Relaxed structures: P63/mmc Pt2B(0001) on Pbam Ti9Se2(010)

10 cells of Pt2B(0001) on 3 of Ti9Se2(010), with [5-4-10] along [101]; the film is strained by −0.1% and −4.3% in the plane and +2.6% along its normal. The learned potential PET-MAD placed the film on the substrate, for up to three pairs of terminations. DFT then relaxed up to 6 Å on each side of the interface, with the rest of the substrate held and the rest of the film rigid, and the same atoms of each slab alone.

The interface (30 B, 60 Pt, 12 Se and 54 Ti atoms), relaxed in r2SCAN+rVV10:
156
Lattice="3.4688 6.7962 0 -6.9377 6.7962 0 0 0 43.2" pbc="T T F"
Se -5.207 6.756 6.962
Se -1.738 6.756 6.962
Se 1.731 6.756 6.962
Ti -0.005 1.939 7.157
Ti -3.474 8.735 7.157
Ti -0.005 8.735 7.157
Ti -1.734 4.101 7.84
Ti 1.735 4.101 7.84
Ti -1.734 10.898 7.84
Ti -3.469 6.102 8.774
Ti 0 6.102 8.774
Ti -3.469 12.898 8.774
Ti -5.203 8.337 9.184
Ti -1.734 8.337 9.184
Ti 1.735 8.337 9.184
Ti -3.467 3.45 9.844
Ti 0.002 3.45 9.844
Ti -3.467 10.246 9.844
Ti -5.204 5.303 10.811
Ti -1.735 5.303 10.811
Ti 1.734 5.303 10.811
Ti 0 0.72 11.179
Ti -3.469 7.516 11.179
Ti 0 7.516 11.179
Ti -1.734 2.741 12.077
Ti -5.203 9.537 12.077
Ti -1.734 9.537 12.077
Se -5.203 6.918 12.959
Se -1.734 6.918 12.959
Se 1.734 6.918 12.959
Ti -3.469 4.892 13.151
Ti 0 4.892 13.151
Ti -3.469 11.688 13.151
Ti 0 1.494 14.403
Ti -3.469 8.29 14.403
Ti 0 8.29 14.403
Se -1.734 3.52 14.595
Se 1.734 3.52 14.595
Se -1.734 10.316 14.595
Ti -5.203 6.139 15.477
Ti -1.734 6.139 15.477
Ti 1.734 6.14 15.477
Ti -3.466 4.134 16.369
Ti -0.006 4.146 16.363
Ti -3.469 10.936 16.351
Ti -1.732 1.844 16.737
Ti -5.211 8.647 16.733
Ti -1.723 8.636 16.734
Ti -0.004 0.186 17.988
Ti -3.481 6.976 17.969
Ti 0.007 6.982 18.004
Ti -1.734 5.088 18.222
Ti 1.741 5.066 18.185
Ti -1.742 11.868 18.182
Ti -0.018 2.779 18.704
Ti -3.455 9.552 18.673
Ti 0.038 9.553 18.723
Se 1.758 3.495 20.347
Ti -5.194 7.669 20.291
Ti -1.814 7.669 20.304
Ti 1.83 7.706 20.315
Se -1.728 10.278 20.35
Se -1.714 3.549 20.424
Ti 0.05 5.472 20.53
Ti -3.483 12.231 20.501
Ti -3.521 5.421 20.564
Pt -3.642 7.395 22.617
Pt 1.913 6.119 22.66
Pt -0.871 6.741 22.707
Pt 0.538 1.278 22.771
Pt 1.239 8.753 22.848
Pt -1.579 9.403 22.821
Pt -4.333 10.168 22.847
Pt -2.246 12.201 22.839
Pt -0.131 4.111 22.984
Pt -2.976 4.738 23.035
B 0.71 7.248 24.232
B -2.048 7.922 24.249
B -4.824 8.551 24.207
B -0.658 2.442 24.274
B 1.44 4.484 24.307
B 0.016 9.907 24.305
B -2.76 10.613 24.264
B -3.417 13.331 24.259
B -1.333 5.166 24.379
B -4.113 5.837 24.397
Pt 0.54 1.305 25.643
Pt 1.902 6.085 25.565
Pt -0.862 6.788 25.608
Pt -3.618 7.461 25.584
Pt 1.217 8.802 25.696
Pt -1.569 9.515 25.698
Pt -4.34 10.141 25.71
Pt -2.26 12.182 25.685
Pt -0.147 3.998 25.763
Pt -2.908 4.703 25.782
Pt -0.661 2.459 28.103
Pt 1.42 4.498 28.103
Pt -1.355 5.178 28.103
Pt -4.13 5.857 28.103
Pt 0.726 7.216 28.103
Pt -2.049 7.896 28.103
Pt -4.824 8.576 28.103
Pt 0.033 9.935 28.103
Pt -2.743 10.615 28.103
Pt -3.436 13.333 28.103
B 0.529 1.316 29.532
B -0.165 4.034 29.532
B -2.94 4.714 29.532
B 1.917 6.073 29.532
B -0.858 6.753 29.532
B -3.634 7.432 29.532
B 1.223 8.792 29.532
B -1.552 9.471 29.532
B -4.327 10.151 29.532
B -2.246 12.19 29.532
Pt -0.664 2.459 30.96
Pt 1.418 4.498 30.96
Pt -1.357 5.178 30.96
Pt -4.132 5.857 30.96
Pt 0.724 7.216 30.96
Pt -2.051 7.896 30.96
Pt -4.826 8.575 30.96
Pt 0.03 9.935 30.96
Pt -2.745 10.614 30.96
Pt -3.439 13.333 30.96
Pt 0.554 1.308 33.38
Pt -0.14 4.026 33.38
Pt -2.915 4.706 33.38
Pt 1.942 6.065 33.38
Pt -0.834 6.745 33.38
Pt -3.608 7.424 33.38
Pt 1.248 8.783 33.38
Pt -1.527 9.463 33.38
Pt -4.302 10.143 33.38
Pt -2.221 12.181 33.38
B -0.632 2.452 34.865
B 1.45 4.491 34.865
B -1.326 5.171 34.865
B -4.101 5.85 34.865
B 0.756 7.21 34.865
B -2.019 7.889 34.865
B -4.794 8.569 34.865
B 0.062 9.928 34.865
B -2.713 10.608 34.865
B -3.407 13.326 34.865
Pt 0.563 1.313 36.259
Pt -0.131 4.031 36.259
Pt -2.906 4.711 36.259
Pt 1.951 6.07 36.259
Pt -0.824 6.75 36.259
Pt -3.599 7.429 36.259
Pt 1.257 8.789 36.259
Pt -1.518 9.468 36.259
Pt -4.293 10.148 36.259
Pt -2.212 12.187 36.259

The strained slab of P63/mmc Pt2B(0001) alone (30 B and 60 Pt atoms), relaxed in r2SCAN+rVV10:
90
Lattice="3.4688 6.7962 0 -6.9377 6.7962 0 0 0 26.88" pbc="T T F"
Pt 0.535 1.31 6.707
Pt -0.159 4.029 6.707
Pt -2.934 4.708 6.707
Pt 1.923 6.067 6.707
Pt -0.853 6.747 6.707
Pt -3.628 7.427 6.707
Pt 1.229 8.786 6.707
Pt -1.546 9.466 6.707
Pt -4.321 10.145 6.707
Pt -2.24 12.184 6.707
B -0.665 2.443 8.12
B 1.416 4.482 8.12
B -1.359 5.162 8.12
B -4.134 5.841 8.12
B 0.722 7.2 8.12
B -2.053 7.88 8.12
B -4.828 8.56 8.12
B 0.028 9.919 8.12
B -2.747 10.599 8.12
B -3.44 13.317 8.12
Pt 0.507 1.301 9.591
Pt -0.187 4.02 9.591
Pt -2.962 4.699 9.591
Pt 1.894 6.058 9.591
Pt -0.881 6.738 9.591
Pt -3.656 7.418 9.591
Pt 1.2 8.777 9.591
Pt -1.575 9.457 9.591
Pt -4.35 10.136 9.591
Pt -2.268 12.175 9.591
Pt -0.698 2.464 12.011
Pt 1.383 4.503 12.011
Pt -1.392 5.182 12.011
Pt -4.167 5.862 12.011
Pt 0.689 7.221 12.011
Pt -2.086 7.901 12.011
Pt -4.861 8.58 12.011
Pt -0.005 9.94 12.011
Pt -2.78 10.619 12.011
Pt -3.474 13.338 12.011
B 0.492 1.32 13.44
B -0.202 4.039 13.44
B -2.977 4.718 13.44
B 1.879 6.078 13.44
B -0.896 6.757 13.44
B -3.671 7.437 13.44
B 1.186 8.796 13.44
B -1.589 9.476 13.44
B -4.365 10.155 13.44
B -2.283 12.194 13.44
Pt -0.701 2.464 14.868
Pt 1.38 4.502 14.868
Pt -1.395 5.182 14.868
Pt -4.17 5.862 14.868
Pt 0.687 7.221 14.868
Pt -2.088 7.901 14.868
Pt -4.864 8.58 14.868
Pt -0.007 9.939 14.868
Pt -2.782 10.619 14.868
Pt -3.476 13.338 14.868
Pt 0.517 1.312 17.288
Pt -0.177 4.031 17.288
Pt -2.952 4.71 17.288
Pt 1.904 6.07 17.288
Pt -0.871 6.749 17.288
Pt -3.646 7.429 17.288
Pt 1.21 8.788 17.288
Pt -1.564 9.468 17.288
Pt -4.34 10.147 17.288
Pt -2.258 12.186 17.288
B -0.669 2.457 18.774
B 1.412 4.496 18.774
B -1.363 5.175 18.774
B -4.138 5.855 18.774
B 0.718 7.214 18.774
B -2.057 7.894 18.774
B -4.832 8.573 18.774
B 0.025 9.933 18.774
B -2.75 10.612 18.774
B -3.444 13.331 18.774
Pt 0.526 1.317 20.168
Pt -0.168 4.036 20.168
Pt -2.943 4.715 20.168
Pt 1.913 6.075 20.168
Pt -0.862 6.754 20.168
Pt -3.637 7.434 20.168
Pt 1.22 8.793 20.168
Pt -1.556 9.473 20.168
Pt -4.331 10.152 20.168
Pt -2.249 12.191 20.168
